Relaxed structures: Cs2TiBr4Cl2

In Cs2TiBr4Cl2, a fraction x of the Cl atoms was replaced by I. Every composition used one cell of 9 atoms with 2 of these sites, and the atoms and the lattice relaxed.

Cs2TiBr4Cl2 (I4/mmm), relaxed in LDA (Quantum ESPRESSO):
{"group": "I4/mmm", "cell": {"a": 7.157, "c": 10.226}, "sites": [["Br", "8h", 0.2458, 0.2458, 0], ["Cl", "4e", 0, 0, 0.2265], ["Cs", "4d", 0, 0.5, 0.25], ["Ti", "2a", 0, 0, 0]]}

Cs2TiBr4Cl2 (I4/mmm), relaxed in r2SCAN+D3(BJ)-ATM (our DFT code):
{"group": "I4/mmm", "cell": {"a": 7.452, "c": 10.612}, "sites": [["Br", "8h", 0.2397, 0.2397, 0], ["Cl", "4e", 0, 0, 0.2208], ["Cs", "4d", 0, 0.5, 0.25], ["Ti", "2a", 0, 0, 0]]}

Cs2TiBr4Cl2 (I4/mmm), relaxed in MS1 (VASP):
{"group": "I4/mmm", "cell": {"a": 7.69, "c": 10.93}, "sites": [["Br", "8h", 0.2334, 0.2334, 0], ["Cl", "4e", 0, 0, 0.215], ["Cs", "4d", 0, 0.5, 0.25], ["Ti", "2a", 0, 0, 0]]}

Cs2TiIBr4Cl (I4mm), relaxed in PBEsol (our DFT code):
{"group": "I4mm", "cell": {"a": 7.624, "c": 10.649}, "sites": [["Br", "8c", 0.2319, 0.2319, 0.9978], ["Cl", "2a", 0, 0, 0.7732], ["Cs", "4b", 0, 0.5, 0.2471], ["I", "2a", 0, 0, 0.2519], ["Ti", "2a", 0, 0, 0.9897]]}

Cs2TiIBr4Cl (I4mm), relaxed in LDA (Quantum ESPRESSO):
{"group": "I4mm", "cell": {"a": 7.386, "c": 10.308}, "sites": [["Br", "8c", 0.2375, 0.2375, 0.9984], ["Cl", "2a", 0, 0, 0.7667], ["Cs", "4b", 0, 0.5, 0.2467], ["I", "2a", 0, 0, 0.2569], ["Ti", "2a", 0, 0, 0.9894]]}

Cs2TiIBr4Cl (I4mm), relaxed in r2SCAN+D3(BJ)-ATM (our DFT code):
{"group": "I4mm", "cell": {"a": 7.684, "c": 10.73}, "sites": [["Br", "8c", 0.2317, 0.2317, 0.9976], ["Cl", "2a", 0, 0, 0.7737], ["Cs", "4b", 0, 0.5, 0.2471], ["I", "2a", 0, 0, 0.2513], ["Ti", "2a", 0, 0, 0.9904]]}

Cs2TiIBr4Cl (I4mm), relaxed in MS1 (VASP):
{"group": "I4mm", "cell": {"a": 7.924, "c": 11.07}, "sites": [["Br", "8c", 0.2257, 0.2257, 0.9974], ["Cl", "2a", 0, 0, 0.7798], ["Cs", "4b", 0, 0.5, 0.2475], ["I", "2a", 0, 0, 0.2448], ["Ti", "2a", 0, 0, 0.991]]}

Cs2TiI2Br4 (I4/mmm), relaxed in PBEsol (our DFT code):
{"group": "I4/mmm", "cell": {"a": 7.771, "c": 10.712}, "sites": [["Br", "8h", 0.227, 0.227, 0], ["Cs", "4d", 0, 0.5, 0.25], ["I", "4e", 0, 0, 0.2577], ["Ti", "2a", 0, 0, 0]]}

Cs2TiI2Br4 (I4/mmm), relaxed in LDA (Quantum ESPRESSO):
{"group": "I4/mmm", "cell": {"a": 7.564, "c": 10.343}, "sites": [["Br", "8h", 0.2316, 0.2316, 0], ["Cs", "4d", 0, 0.5, 0.25], ["I", "4e", 0, 0, 0.2639], ["Ti", "2a", 0, 0, 0]]}

Cs2TiI2Br4 (I4/mmm), relaxed in r2SCAN+D3(BJ)-ATM (our DFT code):
{"group": "I4/mmm", "cell": {"a": 7.857, "c": 10.795}, "sites": [["Br", "8h", 0.2261, 0.2261, 0], ["Cs", "4d", 0, 0.5, 0.25], ["I", "4e", 0, 0, 0.2576], ["Ti", "2a", 0, 0, 0]]}
